Relaxed surfaces of Al11O15N (P1)

Miller indices refer to the conventional cell with roughly a = 5.6 Å, b = 5.7 Å, c = 8.0 Å, alpha = 89.8°, beta = 88.9°, gamma = 89.8°. A slab's termination, or an adsorbate's site, needn't be the most stable one. Unless it was free, the lattice is the bulk crystal's, which may come from another functional.

A (001) slab (22 Al, 2 N and 30 O atoms), relaxed in r2SCAN with the first 20 atoms held:
54
Lattice="5.5799 0 0 0.0228 5.6419 0 0 0 28.7265" pbc="T T F"
Al 2.982 4.227 12.036
O 0.394 2.773 12.891
O 0.414 5.64 12.895
Al 1.684 1.392 12.973
O 2.975 2.784 13.027
O 2.967 0.003 13.072
Al 0.399 4.201 13.896
Al 3.211 2.786 14.831
Al 3.21 0.043 14.911
O 1.803 1.422 14.89
O 4.439 1.435 15.024
O 1.827 4.174 15.008
O 4.498 4.197 14.952
Al 0.336 1.419 15.953
O 3.159 2.902 16.842
N 3.162 5.529 16.82
Al 1.804 4.267 16.9
Al 4.525 4.267 16.907
O 0.377 2.946 16.97
O 0.383 5.535 16.964
O 1.75 1.392 7.029
O 4.25 1.387 7.028
O 4.214 4.167 7.137
Al 3.004 2.766 7.168
O 1.811 4.174 7.152
Al 3.015 5.63 7.227
Al 0.21 1.395 7.916
Al 1.638 4.239 8.998
Al 4.405 4.237 8.968
O 0.226 2.896 9.089
O 3.016 2.856 9.078
O 0.235 5.539 9.086
N 3.025 5.505 9.089
Al 3.052 1.353 10.052
O 1.504 4.192 10.95
O 4.561 1.406 10.958
O 4.512 4.203 11.025
Al 0.156 0.016 11.055
O 1.549 1.395 11.094
Al 0.174 2.771 11.062
Al 3.229 1.379 17.766
O 4.695 1.436 18.816
Al 0.32 0.052 18.9
O 1.756 1.44 18.904
Al 0.357 2.781 18.853
O 1.583 4.198 18.858
O 4.679 4.229 18.871
Al 4.262 3.894 20.615
Al 2.245 1.135 20.666
Al 1.688 4.171 20.73
O 0.737 0.098 20.754
O 0.252 3.085 20.795
O 2.891 2.769 21.012
O 3.194 5.27 21.02

A (001) slab (44 Al, 4 N and 60 O atoms), relaxed in r2SCAN with the first 52 atoms held:
108
Lattice="7.9191 0 0 -0.088 7.9507 0 0 0 29.6614" pbc="T T F"
O 5.614 1.749 11.769
O 3.64 3.697 11.773
O 1.611 5.724 11.769
O 7.555 7.673 11.773
Al 3.725 1.799 11.851
O 1.835 1.859 11.95
O 7.727 3.877 11.905
O 5.751 5.835 11.95
Al 7.641 5.774 11.851
O 3.723 7.853 11.905
Al 6.629 0.743 12.774
Al 2.625 4.719 12.774
Al 7.563 3.708 13.709
Al 3.559 7.683 13.709
Al 1.693 1.659 13.789
O 3.664 1.693 13.768
O 7.665 1.801 13.83
Al 5.609 5.634 13.789
O 7.579 5.668 13.768
O 3.661 5.777 13.83
O 1.604 3.721 13.886
O 5.739 3.781 13.902
O 5.519 7.696 13.886
O 1.735 7.756 13.902
Al 4.691 2.74 14.831
Al 0.687 6.716 14.831
N 1.632 1.818 15.698
O 7.682 3.664 15.72
N 5.548 5.793 15.698
O 3.678 7.639 15.72
O 5.75 1.639 15.848
Al 7.696 1.733 15.785
Al 1.686 3.671 15.778
O 3.586 3.794 15.842
O 1.746 5.614 15.848
Al 3.693 5.708 15.785
Al 5.601 7.647 15.778
O 7.502 7.769 15.842
Al 2.651 0.739 16.719
Al 6.567 4.715 16.719
O 5.546 3.595 17.626
O 1.542 7.57 17.626
O 7.581 1.668 17.731
O 1.743 3.797 17.674
O 3.577 5.643 17.731
O 5.659 7.773 17.674
O 3.731 1.77 17.789
Al 5.676 1.783 17.849
Al 3.728 3.725 17.847
O 7.646 5.745 17.789
Al 1.672 5.758 17.849
Al 7.643 7.7 17.847
N 1.652 1.656 7.693
N 5.584 5.927 7.675
Al 1.34 7.559 7.727
O 7.86 3.684 7.84
O 1.886 5.85 7.753
Al 3.799 5.769 7.936
O 3.707 7.728 7.894
O 5.916 1.601 8.024
Al 7.698 1.861 8.004
Al 1.759 3.604 7.967
O 3.494 3.966 8.048
Al 5.63 7.717 7.99
O 7.553 7.862 7.97
Al 6.65 4.816 8.613
Al 2.967 1.028 8.812
O 1.644 7.691 9.582
O 5.683 3.75 9.695
O 1.762 3.88 9.811
O 7.693 1.749 9.912
Al 5.79 1.937 9.928
Al 3.871 3.879 9.923
O 3.627 5.765 9.898
O 7.758 5.872 9.874
O 5.735 7.837 9.859
O 3.865 1.952 9.96
Al 1.744 5.819 9.975
Al 7.659 7.786 9.984
Al 0.8 2.842 10.936
Al 4.721 6.8 10.925
Al 0.668 2.782 18.744
Al 4.687 6.654 18.742
Al 3.338 1.356 19.553
O 7.465 7.561 19.645
O 1.643 1.712 19.693
O 5.605 1.687 19.714
O 3.629 3.663 19.709
O 7.586 3.773 19.719
O 1.538 5.59 19.652
O 5.683 5.66 19.718
O 3.613 7.616 19.702
Al 7.587 5.683 19.791
Al 6.681 0.559 20.846
Al 4.836 2.897 20.812
Al 2.491 4.72 20.846
O 3.652 1.698 21.323
Al 7.589 3.664 21.543
Al 5.576 5.664 21.545
Al 1.601 1.658 21.587
O 7.412 5.503 21.599
Al 3.551 7.567 21.59
O 7.656 1.784 21.673
O 3.699 5.709 21.68
O 1.527 3.528 21.773
O 5.42 7.523 21.774
O 5.742 3.814 21.911
O 2.053 0.07 22.147

A (110) slab (33 Al, 3 N and 45 O atoms), relaxed in r2SCAN with the first 29 atoms held:
81
Lattice="7.8723 0 0 0.097 7.9185 0 0 0 25.9007" pbc="T T F"
Al 1.117 2.887 10.935
Al 5.085 6.898 10.991
O 2.157 1.87 11.919
N 5.907 2.027 11.9
O 4.063 3.936 11.946
Al 0.233 5.876 11.9
O 0.198 7.821 11.913
Al 6.018 3.88 11.983
O 0.094 3.972 12.016
O 2.029 6.012 12.032
Al 2.133 7.899 11.981
O 3.955 0.019 12.056
Al 4 1.989 12.09
O 6.107 5.826 12.076
Al 6.933 0.995 12.961
Al 3.037 4.985 13.021
O 4.141 1.857 13.94
Al 0.239 3.82 13.933
O 6.107 3.986 13.896
O 0.089 5.806 13.863
O 2.216 7.812 13.876
Al 3.927 0.036 14.017
Al 6.069 5.887 14.02
O 4.178 5.992 14.001
O 6.034 7.81 14.028
O 7.871 2.005 14.066
O 2.04 3.982 14.058
Al 1.229 6.801 14.91
Al 5.1 2.894 14.966
O 1.893 5.774 7.534
Al 0.321 6.499 7.533
N 6.413 6.183 7.598
O 1.912 2.143 7.884
O 0.099 3.838 8.032
O 4.02 7.785 7.983
O 0.247 0.193 8.084
O 6.141 1.712 8.061
Al 0.069 2.012 8.118
Al 1.95 3.954 8.146
O 3.742 4.291 8.112
Al 5.844 7.877 8.092
Al 3.58 6.062 8.229
Al 2.919 1.069 8.918
Al 6.804 4.918 8.9
O 6.004 0.025 9.934
O 4.05 2.076 9.91
O 2.089 3.916 9.942
O 4.165 5.896 9.922
O 1.965 0.063 10.039
Al 5.92 1.949 10.014
O 7.865 1.886 9.959
O 5.869 3.882 10
Al 3.928 4.026 9.98
O 7.859 5.999 9.981
Al 0.24 7.858 10.004
O 0.253 3.773 15.846
Al 0.309 1.834 15.937
O 6.111 1.833 15.944
O 4.1 3.978 15.932
O 2.231 5.782 15.871
O 0.183 7.847 15.93
O 4.167 7.84 15.906
Al 6.107 7.876 15.93
O 2.092 1.963 15.992
Al 2.179 3.841 16.01
N 6.045 5.954 16.033
Al 4.029 5.913 16.108
Al 7.274 4.732 17.042
Al 3.057 1.038 17.163
O 5.914 0.137 17.842
O 7.837 1.626 17.786
Al 6.067 1.964 17.821
O 2.291 3.898 17.768
Al 0.512 7.765 17.833
Al 4.014 3.875 17.89
O 4.263 2.076 18.004
O 6.082 3.773 17.963
O 4.26 5.679 18.006
Al 5.825 6.372 18.014
O 2.193 7.855 18.034
O 7.605 6.097 18.204

A (110) slab (66 Al, 6 N and 90 O atoms), relaxed in r2SCAN with the first 58 atoms held:
162
Lattice="7.9191 0 0 -0.1928 15.7435 0 0 0 25.9044" pbc="T T F"
Al 4.987 1.016 10.935
Al 4.89 8.887 10.935
Al 1.009 4.961 10.995
Al 0.913 12.832 10.995
O 1.891 0.046 11.837
O 1.795 7.918 11.837
O 0.048 1.878 11.87
O 5.815 3.818 11.914
O 3.827 5.816 11.85
Al 7.73 7.744 11.906
O -0.048 9.75 11.87
O 5.718 11.69 11.914
O 3.73 13.688 11.85
Al 7.634 15.616 11.906
O 6.008 0.09 12.04
Al 1.949 1.94 11.993
O 3.872 1.998 12.002
O 2.031 3.832 11.975
Al 3.991 4.009 11.991
O -0.005 5.945 12.032
O 5.912 7.962 12.04
Al 1.853 9.812 11.993
O 3.775 9.87 12.002
O 1.935 11.704 11.975
Al 3.895 11.881 11.991
O -0.101 13.817 12.032
Al 6.863 2.872 12.939
Al 2.804 6.79 12.883
Al 6.767 10.744 12.939
Al 2.707 14.662 12.883
N 2.003 1.99 13.848
Al 5.782 7.711 13.848
N 1.906 9.862 13.848
Al 5.685 15.583 13.848
Al 3.857 1.902 13.932
O 3.889 3.857 13.895
O 1.8 5.738 13.867
Al 7.828 5.836 13.929
O 7.727 7.77 13.862
Al 3.761 9.773 13.932
O 3.793 11.729 13.895
O 1.703 13.61 13.867
Al 7.732 13.708 13.929
O 7.63 15.641 13.862
O 5.804 1.837 14.024
O -0.029 3.917 14.004
Al 1.941 3.896 14.038
O 5.94 5.917 13.981
O 3.876 7.826 13.965
O 5.708 9.709 14.024
O -0.125 11.789 14.004
Al 1.845 11.768 14.038
O 5.843 13.789 13.981
O 3.78 15.698 13.965
Al 0.983 0.951 14.91
Al 0.887 8.823 14.91
Al 4.925 4.896 14.97
Al 4.829 12.768 14.97
O 5.402 15.625 7.592
O 7.547 13.861 7.707
O 7.772 6.012 7.79
O 5.603 8.182 7.828
O 3.834 10.322 7.755
O 1.741 11.733 7.824
O 7.718 1.41 7.94
O 4.058 1.851 7.919
O 1.69 3.668 7.869
O 6.026 11.884 7.881
Al 3.86 0.053 7.996
Al 5.942 1.836 8.042
O 6.363 3.624 7.971
Al 0.116 4.34 8.048
O 2.193 8.202 7.994
O -0.065 10.097 8.04
O 3.9 13.684 8
Al 5.75 13.871 8.047
O 3.907 5.979 8.103
Al 3.89 7.686 8.057
Al 1.842 9.918 8.125
Al 5.661 10.001 8.081
Al -0.023 12.041 8.092
Al 0.157 15.516 8.114
O 1.911 15.635 8.104
Al 3.43 11.989 8.248
Al 6.696 6.914 8.73
Al 2.929 2.953 8.788
Al -0.007 1.933 9.849
O 5.774 5.795 9.794
Al 1.837 7.77 9.845
O 5.686 13.681 9.82
N 6.038 1.992 9.895
Al 5.96 3.917 9.917
Al 3.892 5.83 9.914
O 3.807 7.845 9.948
Al 7.711 9.805 9.936
N 5.875 10 9.888
O -0.144 11.871 9.939
O 3.739 15.669 9.925
O 1.943 1.873 10.031
O -0.006 3.904 9.953
O 3.968 3.942 9.998
O 1.997 5.991 9.996
O 7.808 7.888 9.953
O 1.672 9.708 9.988
O 3.918 11.957 10.011
O 1.974 13.827 10.024
O 0.019 15.741 9.989
Al 1.862 15.67 9.989
Al 5.873 11.888 10.13
Al 3.87 13.826 10.083
O -0.056 5.69 15.819
Al 3.719 7.692 15.816
O 5.828 0.008 15.907
O 3.991 1.846 15.879
O 1.796 3.721 15.925
Al -0.027 3.896 15.895
O 3.855 5.854 15.942
O 5.608 7.883 15.866
O 3.846 9.701 15.866
Al 5.764 9.731 15.938
O 7.685 9.789 15.931
O 1.734 11.643 15.931
O 7.613 13.621 15.865
Al 3.654 15.593 15.891
O 2.021 0.023 16.005
Al 5.854 1.881 15.959
O 7.75 1.96 15.992
O 5.911 3.776 15.973
O 1.909 7.878 15.992
O 5.794 11.615 15.961
Al -0.072 11.839 16.046
O 3.838 13.787 16.013
Al 2.822 2.796 16.994
Al 2.751 10.668 16.996
Al 6.651 14.544 16.996
Al 0.257 5.877 17.523
Al 3.668 5.724 17.716
Al 5.76 7.729 17.739
O 3.881 0.079 17.789
Al 7.887 1.732 17.833
Al 5.797 4.025 17.843
O 7.664 4.152 17.814
O 3.781 7.632 17.753
Al 1.919 7.859 17.777
Al 7.757 9.754 17.802
O 7.554 11.569 17.831
Al 3.684 13.467 17.794
Al 1.67 15.527 17.796
O 3.901 3.909 17.901
N 5.915 9.603 17.929
Al 5.711 11.563 17.865
O 3.857 11.676 17.932
O 7.726 15.661 17.908
O 1.75 1.758 18.048
O 7.757 7.596 17.96
O 1.659 9.605 18.034
O 5.55 13.531 18.02
N 6.075 2.115 18.065
O 5.521 5.85 18.152
O 1.917 6.077 18.163
O 2.159 13.99 18.421
Al 4.959 0.938 18.795
